Relaxed structures: GaSe on PdS2

In the stack, the two sheets are strained by up to about 3% to share a cell.

The stack (Ga30Pd12S24Se30), relaxed in r2SCAN+rVV10:
96
Lattice="11.1496 0 0 -5.5748 16.2283 0 0 0 23.4083" pbc="T T F"
S -0.617 3.259 7.014
S 4.953 3.264 7.003
S 2.168 4.853 7.012
S 7.746 4.852 7.012
S -0.618 8.67 7.01
S 4.951 8.673 6.999
S -3.406 10.263 7.012
S 2.164 10.26 6.997
S -0.619 14.081 7.012
S 4.956 14.079 7.014
S -3.407 15.672 7.013
S 2.168 15.67 6.998
Pd 5.579 -0.001 7.653
Pd 2.791 2.706 7.66
Pd 8.365 2.706 7.657
Pd 0.003 5.407 7.661
Pd 5.577 5.406 7.652
Pd -2.783 8.117 7.652
Pd 2.79 8.118 7.655
Pd 0.004 10.816 7.653
Pd 5.577 10.814 7.654
Pd -2.784 13.526 7.656
Pd 2.788 13.527 7.655
Pd -5.572 16.226 7.663
S 8.972 0.544 8.282
S 3.413 0.551 8.281
S 0.618 2.153 8.294
S 6.192 2.159 8.274
S 3.405 5.968 8.281
S 8.981 5.965 8.286
S 0.616 7.563 8.286
S 6.197 7.557 8.252
S -2.159 11.376 8.273
S 3.397 11.372 8.266
S 0.616 12.971 8.286
S 6.196 12.958 8.276
Se 2.164 1.257 11.644
Se 9.606 1.262 11.649
Se 0.311 4.504 11.623
Se 4.031 4.493 11.635
Se 7.738 4.496 11.629
Se -1.551 7.749 11.628
Se 2.175 7.747 11.638
Se -3.418 10.988 11.642
Se 0.312 10.989 11.627
Se -1.55 14.236 11.623
Se 2.173 14.238 11.628
Se 5.883 14.25 11.643
Se 5.885 1.244 11.651
Se 5.881 7.748 11.669
Se 4.038 10.989 11.658
Ga 0.309 0.169 12.818
Ga 4.022 0.164 12.811
Ga 7.745 0.165 12.812
Ga 2.166 3.415 12.81
Ga 5.885 3.414 12.812
Ga 9.601 3.418 12.81
Ga 0.308 6.658 12.806
Ga 4.023 6.655 12.815
Ga 7.745 6.656 12.811
Ga -1.55 9.905 12.807
Ga 2.167 9.904 12.811
Ga 5.886 9.907 12.826
Ga -3.408 13.152 12.808
Ga 0.309 13.151 12.804
Ga 4.026 13.154 12.813
Ga 0.309 0.169 15.246
Ga 4.024 0.167 15.245
Ga 7.743 0.167 15.245
Ga 2.167 3.414 15.244
Ga 5.884 3.413 15.244
Ga 9.6 3.415 15.244
Ga 0.309 6.659 15.244
Ga 4.025 6.657 15.246
Ga 7.743 6.658 15.245
Ga -1.55 9.905 15.244
Ga 2.167 9.905 15.245
Ga 5.884 9.904 15.248
Ga -3.408 13.15 15.244
Ga 0.309 13.15 15.243
Ga 4.025 13.151 15.245
Se 2.169 1.255 16.417
Se 5.885 1.253 16.415
Se 9.601 1.256 16.417
Se 0.31 4.501 16.417
Se 4.027 4.499 16.418
Se 7.743 4.5 16.417
Se -1.548 7.746 16.416
Se 2.168 7.746 16.416
Se 5.885 7.744 16.416
Se -3.405 10.992 16.417
Se 0.31 10.992 16.415
Se 4.025 10.992 16.417
Se -1.548 14.237 16.416
Se 2.167 14.237 16.416
Se 5.885 14.237 16.417
